Relaxed crystal structures

Ti6FeSb2 (P-62m), relaxed in PBE:
{"group": "P-62m", "cell": {"a": 7.335, "c": 3.387}, "sites": [["Ti", "3g", 0.2378, 0, 0.5], ["Ti", "3f", 0.6139, 0, 0], ["Fe", "1a", 0, 0, 0], ["Sb", "2d", "1/3", "2/3", 0.5]]}

Sc5Fe2Sb (I4/mcm), relaxed in PBE:
{"group": "I4/mcm", "cell": {"a": 6.794, "c": 14.294}, "sites": [["Sc", "4c", 0, 0, 0], ["Sc", "16l", 0.1785, 0.6785, 0.1295], ["Fe", "8h", 0.3882, 0.8882, 0], ["Sb", "4a", 0, 0, 0.25]]}

Sc6FeSb (P21/m), relaxed in PBE:
{"group": "P2_1/m", "cell": {"a": 7.376, "b": 8.46, "c": 5.837, "beta": 91.98}, "sites": [["Sc", "2e", 0.0184, 0.25, 0.8737], ["Sc", "2e", 0.5579, 0.25, 0.5943], ["Sc", "4f", 0.1496, 0.0573, 0.3484], ["Sc", "4f", 0.7184, 0.0622, 0.1672], ["Fe", "2e", 0.8777, 0.25, 0.4644], ["Sb", "2e", 0.3932, 0.25, 0.0651]]}

Sc13Fe2Sb3 (P-6), relaxed in PBE:
{"group": "P-6", "cell": {"a": 7.838, "c": 7.46}, "sites": [["Sc", "3j", 0.2344, -0.004, 0], ["Sc", "3k", 0.2305, -0.0071, 0.5], ["Sc", "6l", 0.6205, 0.0119, 0.2525], ["Fe", "2g", 0, 0, 0.2498], ["Sc", "1c", "1/3", "2/3", 0], ["Sb", "1d", "1/3", "2/3", 0.5], ["Sb", "1e", "2/3", "1/3", 0], ["Sb", "1f", "2/3", "1/3", 0.5]]}

Zr8Fe3Sb (P422), relaxed in PBE:
{"group": "P422", "cell": {"a": 6.528, "c": 5.631}, "sites": [["Zr", "8p", 0.1838, 0.6516, 0.2575], ["Sb", "1a", 0, 0, 0], ["Fe", "1b", 0, 0, 0.5], ["Fe", "1c", 0.5, 0.5, 0], ["Fe", "1d", 0.5, 0.5, 0.5]]}
